Relaxed surfaces of Zr3C2Sb2 (P-3m1)

Miller indices refer to the conventional cell with roughly a = 3.4 Å, c = 12.5 Å. A slab's termination, or an adsorbate's site, needn't be the most stable one. Unless it was free, the lattice is the bulk crystal's, which may come from another functional.

A (0001) slab (2 C, 2 Sb and 3 Zr atoms), relaxed in r2SCAN:
7
Lattice="3.3597 0 0 -1.6799 2.9096 0 0 0 25.051" pbc="T T F"
Sb 0 0 7.498
Zr 0 1.94 9.935
C 1.68 0.97 11.121
Zr 0 0 12.525
C 0 1.94 13.93
Zr 1.68 0.97 15.116
Sb 0 0 17.553
